Relaxed structures: I-42d AgAlS2(101) on Pm-3m SrTiO3(110)

2 cells of AgAlS2(101) on 3 of SrTiO3(110), with [010] along [1-10]; the film is strained by −0.4% and −3.3% in the plane and +2.3% along its normal. The learned potential PET-MAD placed the film on the substrate, for up to three pairs of terminations. DFT then relaxed up to 6 Å on each side of the interface, with the rest of the substrate held and the rest of the film rigid, and the same atoms of each slab alone.

The interface (16 Ag, 16 Al, 63 O, 32 S, 21 Sr and 21 Ti atoms), relaxed in r2SCAN+rVV10:
169
Lattice="0 5.5182 0 -11.7059 0 0 0 0 53.76" pbc="T T F"
O -9.752 4.438 7.155
O -5.85 4.438 7.155
O -1.948 4.438 7.155
O -11.704 2.602 8.061
O -7.802 2.602 8.061
O -3.9 2.602 8.061
Sr -11.704 0.075 8.238
Sr -7.802 0.075 8.238
Sr -3.901 0.075 8.238
Ti -9.754 3.034 8.184
Ti -5.852 3.034 8.184
Ti -1.95 3.034 8.184
O -9.754 1.203 9.474
O -5.852 1.203 9.474
O -1.95 1.203 9.474
O -9.755 3.964 9.734
O -5.854 3.964 9.734
O -1.952 3.964 9.734
Ti -9.753 0.065 10.961
Ti -5.851 0.065 10.961
Ti -1.949 0.065 10.961
Sr -11.705 2.793 11.008
Sr -7.803 2.793 11.008
Sr -3.901 2.793 11.008
O -7.804 5.502 10.969
O -3.902 5.502 10.969
O 0 5.502 10.969
O -9.755 1.38 12.354
O -5.853 1.38 12.354
O -1.951 1.38 12.354
O -9.755 4.139 12.354
O -5.853 4.139 12.354
O -1.951 4.139 12.354
Sr -7.804 0 13.734
Sr -3.902 0 13.734
Sr 0 0 13.734
Ti -9.755 2.759 13.734
O -7.804 2.759 13.734
Ti -5.853 2.759 13.734
O -3.902 2.759 13.734
Ti -1.951 2.759 13.734
O 0 2.759 13.734
O -9.755 1.38 15.113
O -5.853 1.38 15.113
O -1.951 1.38 15.113
O -9.755 4.139 15.113
O -5.853 4.139 15.113
O -1.951 4.139 15.113
Ti -9.755 0 16.493
O -7.804 0 16.493
Ti -5.853 0 16.493
O -3.902 0 16.493
Ti -1.951 0 16.493
O 0 0 16.493
Sr -7.804 2.759 16.493
Sr -3.902 2.759 16.493
Sr 0 2.759 16.493
O -9.755 1.38 17.872
O -5.853 1.38 17.872
O -1.951 1.38 17.872
O -9.755 4.139 17.872
O -5.853 4.139 17.872
O -1.951 4.139 17.872
Sr -7.804 0 19.252
Sr -3.902 0 19.252
Sr 0 0 19.252
Ti -9.755 2.759 19.252
O -7.804 2.759 19.252
Ti -5.853 2.759 19.252
O -3.902 2.759 19.252
Ti -1.951 2.759 19.252
O 0 2.759 19.252
O -9.785 4.169 20.546
O -5.836 4.148 20.556
O -1.946 4.165 20.614
O -9.78 1.406 20.674
O -5.829 1.388 20.677
O -1.959 1.421 20.723
Ti -9.732 0.031 22.011
Ti -1.959 0.015 21.986
Sr -7.783 2.748 21.972
Sr -3.973 2.748 22.019
Sr -11.656 2.759 21.971
O -7.811 5.495 21.969
O -3.878 5.46 22.028
O -0.031 5.484 22.024
Ti -5.842 0.019 22.052
O -9.732 3.914 23.157
O -5.903 3.904 23.184
O -1.953 3.997 23.345
O -5.839 1.147 23.501
O -9.768 1.153 23.496
O -1.972 1.17 23.63
Sr -7.803 0.094 24.707
O -11.69 2.645 24.749
Ti -1.925 2.811 24.671
Sr -11.668 5.509 24.698
O -7.812 2.597 24.814
O -3.963 2.621 24.778
Ti -9.722 3.007 24.753
Ti -5.867 3.034 24.834
Sr -3.885 0.04 24.912
O -9.694 4.441 25.707
O -5.883 4.543 25.698
O -2.05 3.882 26.159
S -0.294 0.263 27.54
S -5.952 2.373 27.647
Al -1.911 4.314 27.841
S -9.627 2.626 28.295
S -3.835 5.393 28.283
Al -7.718 1.634 28.657
Al -5.453 4.083 29.036
Al -11.42 1.566 29.178
S -1.461 2.915 29.555
S -7.363 5.231 29.62
Ag -3.296 1.284 30.283
Ag -9.447 3.962 30.453
S -10.975 0.356 31.029
S -5.069 3.034 31.025
Ag -6.904 1.347 31.493
Ag -1.111 4.227 31.657
S -3.021 0.108 32.528
S -8.789 2.776 32.563
Al -10.557 1.447 32.926
Al -4.704 4.206 32.926
S -0.65 2.622 33.577
S -6.503 5.381 33.577
Al -2.445 1.447 34.237
Al -8.298 4.206 34.237
S -10.006 0.082 34.622
S -4.153 2.842 34.622
Ag -6.041 1.412 35.524
Ag -0.188 4.171 35.524
S -2.013 0.31 36.131
S -7.866 3.069 36.131
Ag -9.702 1.427 36.742
Ag -3.849 4.186 36.742
S -5.75 0.077 37.651
S -11.602 2.836 37.651
Al -1.61 1.447 38.032
Al -7.463 4.206 38.032
S -3.409 2.622 38.682
S -9.262 5.381 38.682
Al -5.204 1.447 39.343
Al -11.057 4.206 39.343
S -1.059 0.082 39.728
S -6.912 2.842 39.728
Ag -8.8 1.412 40.63
Ag -2.947 4.171 40.63
S -4.772 0.31 41.237
S -10.626 3.069 41.237
Ag -0.774 1.425 41.835
Ag -6.627 4.184 41.835
S -8.496 0.1 42.773
S -2.643 2.859 42.773
Al -4.361 1.465 43.12
Al -10.213 4.224 43.12
S -6.179 2.621 43.783
S -0.326 5.38 43.783
Al -7.93 1.404 44.56
Al -2.077 4.163 44.56
S -9.782 2.729 44.758
S -3.929 5.488 44.758
Ag -0.321 1.732 45.416
Ag -6.174 4.491 45.416
Ag -3.086 1.705 46.118
Ag -8.939 4.464 46.118
S -7.471 0.709 46.615
S -1.618 3.468 46.615

The strained slab of I-42d AgAlS2(101) alone (16 Ag, 16 Al and 32 S atoms), relaxed in r2SCAN+rVV10:
64
Lattice="0 5.5182 0 -11.7059 0 0 0 0 33.6" pbc="T T F"
S -0.262 0.004 7.225
S -6.114 2.763 7.225
S -9.74 2.686 8.012
S -3.888 5.445 8.012
Al -7.753 1.791 8.221
Al -1.901 4.55 8.22
Al -11.407 1.427 8.818
Al -5.554 4.186 8.818
S -1.52 2.714 9.366
S -7.372 5.474 9.366
Ag -3.479 1.226 10.122
Ag -9.332 3.986 10.122
S -10.97 0.334 10.767
S -5.117 3.093 10.767
Ag -6.943 1.441 11.354
Ag -1.091 4.2 11.353
S -3.016 0.064 12.308
S -8.869 2.824 12.307
Al -10.597 1.45 12.681
Al -4.745 4.209 12.681
S -0.691 2.625 13.331
S -6.543 5.384 13.331
Al -2.486 1.45 13.992
Al -8.338 4.209 13.992
S -10.047 0.085 14.377
S -4.194 2.844 14.377
Ag -6.082 1.415 15.279
Ag -0.229 4.174 15.279
S -2.054 0.313 15.886
S -7.907 3.072 15.886
Ag -9.743 1.43 16.497
Ag -3.89 4.189 16.497
S -5.79 0.08 17.405
S -11.643 2.839 17.405
Al -1.651 1.45 17.787
Al -7.504 4.209 17.787
S -3.45 2.625 18.437
S -9.303 5.384 18.437
Al -5.245 1.45 19.098
Al -11.098 4.209 19.098
S -1.1 0.085 19.483
S -6.953 2.844 19.483
Ag -8.841 1.415 20.385
Ag -2.988 4.174 20.385
S -4.813 0.313 20.992
S -10.666 3.072 20.992
Ag -0.815 1.428 21.59
Ag -6.668 4.187 21.59
S -8.537 0.102 22.528
S -2.684 2.862 22.528
Al -4.401 1.468 22.875
Al -10.254 4.227 22.875
S -6.219 2.623 23.538
S -0.366 5.383 23.538
Al -7.971 1.407 24.315
Al -2.118 4.166 24.315
S -9.822 2.731 24.512
S -3.969 5.49 24.512
Ag -0.362 1.734 25.17
Ag -6.215 4.493 25.17
Ag -3.127 1.707 25.872
Ag -8.98 4.466 25.872
S -7.512 0.711 26.37
S -1.659 3.47 26.37

The interface (16 Ag, 16 Al, 63 O, 32 S, 21 Sr and 21 Ti atoms), relaxed in r2SCAN+rVV10:
169
Lattice="0 5.5182 0 -11.7059 0 0 0 0 53.76" pbc="T T F"
O -9.752 4.438 7.15
O -5.85 4.438 7.15
O -1.948 4.438 7.15
O -11.704 2.602 8.056
O -7.802 2.602 8.056
O -3.9 2.602 8.056
Sr -11.704 0.075 8.232
Sr -7.802 0.075 8.232
Sr -3.901 0.075 8.232
Ti -9.754 3.034 8.179
Ti -5.852 3.034 8.179
Ti -1.95 3.034 8.179
O -9.754 1.203 9.469
O -5.852 1.203 9.469
O -1.95 1.203 9.469
O -9.755 3.964 9.729
O -5.854 3.964 9.729
O -1.952 3.964 9.729
Ti -9.753 0.065 10.956
Ti -5.851 0.065 10.956
Ti -1.949 0.065 10.956
Sr -11.705 2.793 11.002
Sr -7.803 2.793 11.002
Sr -3.901 2.793 11.002
O -7.804 5.502 10.964
O -3.902 5.502 10.964
O 0 5.502 10.964
O -9.755 1.38 12.349
O -5.853 1.38 12.349
O -1.951 1.38 12.349
O -9.755 4.139 12.349
O -5.853 4.139 12.349
O -1.951 4.139 12.349
Sr -7.804 0 13.729
Sr -3.902 0 13.729
Sr 0 0 13.729
Ti -9.755 2.759 13.729
O -7.804 2.759 13.729
Ti -5.853 2.759 13.729
O -3.902 2.759 13.729
Ti -1.951 2.759 13.729
O 0 2.759 13.729
O -9.755 1.38 15.108
O -5.853 1.38 15.108
O -1.951 1.38 15.108
O -9.755 4.139 15.108
O -5.853 4.139 15.108
O -1.951 4.139 15.108
Ti -9.755 0 16.488
O -7.804 0 16.488
Ti -5.853 0 16.488
O -3.902 0 16.488
Ti -1.951 0 16.488
O 0 0 16.488
Sr -7.804 2.759 16.488
Sr -3.902 2.759 16.488
Sr 0 2.759 16.488
O -9.755 1.38 17.867
O -5.853 1.38 17.867
O -1.951 1.38 17.867
O -9.755 4.139 17.867
O -5.853 4.139 17.867
O -1.951 4.139 17.867
Sr -7.804 0 19.247
Sr -3.902 0 19.247
Sr 0 0 19.247
Ti -9.755 2.759 19.247
O -7.804 2.759 19.247
Ti -5.853 2.759 19.247
O -3.902 2.759 19.247
Ti -1.951 2.759 19.247
O 0 2.759 19.247
O -5.844 4.175 20.547
O -1.953 4.181 20.549
O -9.761 4.146 20.562
O -9.747 1.391 20.684
O -5.861 1.422 20.718
O -1.952 1.429 20.711
Sr -11.669 2.748 21.935
Sr -3.916 2.757 21.924
Ti -9.762 0.026 22.044
Ti -5.865 0.031 22.036
Ti -1.969 0.01 22
Sr -7.841 2.774 21.964
O -7.795 5.447 22.012
O -3.896 5.484 21.978
O -0.013 5.497 21.997
O -9.81 3.905 23.197
O -5.807 3.89 23.154
O -1.934 3.871 23.161
O -9.732 1.112 23.537
O -1.98 1.028 23.614
O -5.85 1.067 23.615
O -7.805 2.655 24.626
Ti -1.968 2.792 24.602
Ti -5.874 2.905 24.645
O -11.66 2.488 24.728
O -3.921 2.579 24.726
Ti -9.783 2.946 24.751
Sr -0.036 5.482 24.783
Sr -7.844 0.067 24.87
Sr -3.887 5.424 24.927
O -5.909 4.245 25.84
O -9.826 4.392 25.793
O -1.825 4.026 25.863
Ag -2.028 2.421 27.419
S -8.874 2.051 27.454
Ag -7.115 3.736 27.741
S -3.073 0.294 27.772
Ag -10.165 4.189 28.209
Ag -4.82 1.683 28.796
S -6.746 0.175 29.254
S -0.718 3.346 29.331
Al -8.515 1.548 29.574
Al -2.496 4.734 29.643
S -10.323 0.424 30.247
S -4.282 3.478 30.326
Al -0.297 1.788 30.922
Al -6.195 4.424 31.008
S -7.903 2.978 31.258
S -2.033 0.474 31.419
Ag -3.994 1.836 32.226
Ag -9.726 4.497 32.256
S -5.757 0.118 32.852
S -11.61 2.877 32.852
Ag -7.592 1.76 33.462
Ag -1.739 4.519 33.462
S -9.493 0.351 34.371
S -3.64 3.11 34.371
Al -11.206 1.74 34.752
Al -5.353 4.499 34.752
S -1.299 0.565 35.403
S -7.152 3.324 35.403
Al -3.094 1.74 36.063
Al -8.947 4.499 36.063
S -4.803 0.346 36.448
S -10.655 3.105 36.448
Ag -6.69 1.775 37.35
Ag -0.837 4.535 37.35
S -8.516 0.118 37.958
S -2.663 2.877 37.958
Ag -10.351 1.76 38.568
Ag -4.498 4.519 38.568
S -0.546 0.351 39.477
S -6.399 3.11 39.477
Al -2.259 1.74 39.858
Al -8.112 4.499 39.858
S -4.058 0.565 40.509
S -9.911 3.324 40.509
Al -5.853 1.74 41.169
Al 0 4.499 41.169
S -7.562 0.346 41.554
S -1.709 3.105 41.554
Ag -9.488 1.729 42.469
Ag -3.635 4.488 42.469
S -11.319 0.096 43.081
S -5.466 2.855 43.081
Ag -1.274 1.938 43.733
Ag -7.126 4.697 43.733
S -3.218 0.456 44.466
S -9.071 3.215 44.466
Al -5.029 1.747 45.029
Al -10.882 4.506 45.029
Al -8.685 1.369 45.595
Al -2.832 4.128 45.595
S -6.697 0.49 45.833
S -0.844 3.249 45.833
S -10.317 0.412 46.617
S -4.464 3.171 46.617

The strained slab of I-42d AgAlS2(101) alone (16 Ag, 16 Al and 32 S atoms), relaxed in r2SCAN+rVV10:
64
Lattice="0 5.5182 0 -11.7059 0 0 0 0 33.6" pbc="T T F"
S -8.953 2.479 7.237
S -3.1 5.238 7.237
Ag -1.65 1.516 7.68
Ag -7.503 4.275 7.679
Ag -4.398 1.489 8.409
Ag -10.25 4.248 8.409
S -6.629 0.452 9.073
S -0.776 3.212 9.073
Al -8.473 1.781 9.286
Al -2.62 4.54 9.286
S -10.226 0.573 10.066
S -4.373 3.333 10.066
Al -0.341 1.727 10.72
Al -6.194 4.486 10.72
S -2.052 0.33 11.064
S -7.905 3.089 11.064
Ag -3.92 1.759 12.014
Ag -9.773 4.518 12.014
S -5.784 0.123 12.604
S -11.637 2.882 12.604
Ag -7.62 1.765 13.215
Ag -1.767 4.524 13.215
S -9.521 0.356 14.124
S -3.668 3.115 14.124
Al -11.234 1.745 14.505
Al -5.381 4.504 14.505
S -1.327 0.57 15.155
S -7.18 3.329 15.155
Al -3.122 1.745 15.816
Al -8.975 4.504 15.816
S -4.83 0.351 16.201
S -10.683 3.11 16.201
Ag -6.718 1.781 17.103
Ag -0.865 4.54 17.103
S -8.543 0.123 17.71
S -2.691 2.882 17.71
Ag -10.379 1.765 18.321
Ag -4.526 4.524 18.321
S -0.574 0.356 19.23
S -6.427 3.115 19.23
Al -2.287 1.745 19.611
Al -8.14 4.504 19.611
S -4.086 0.57 20.261
S -9.939 3.329 20.261
Al -5.881 1.745 20.922
Al -0.028 4.504 20.922
S -7.589 0.351 21.307
S -1.736 3.11 21.307
Ag -9.516 1.734 22.222
Ag -3.663 4.493 22.222
S -11.347 0.101 22.833
S -5.494 2.86 22.833
Ag -1.301 1.944 23.486
Ag -7.154 4.703 23.486
S -3.246 0.461 24.219
S -9.099 3.22 24.219
Al -5.057 1.753 24.781
Al -10.91 4.512 24.781
Al -8.713 1.374 25.348
Al -2.86 4.133 25.348
S -6.724 0.495 25.586
S -0.871 3.254 25.586
S -10.344 0.417 26.369
S -4.491 3.176 26.369
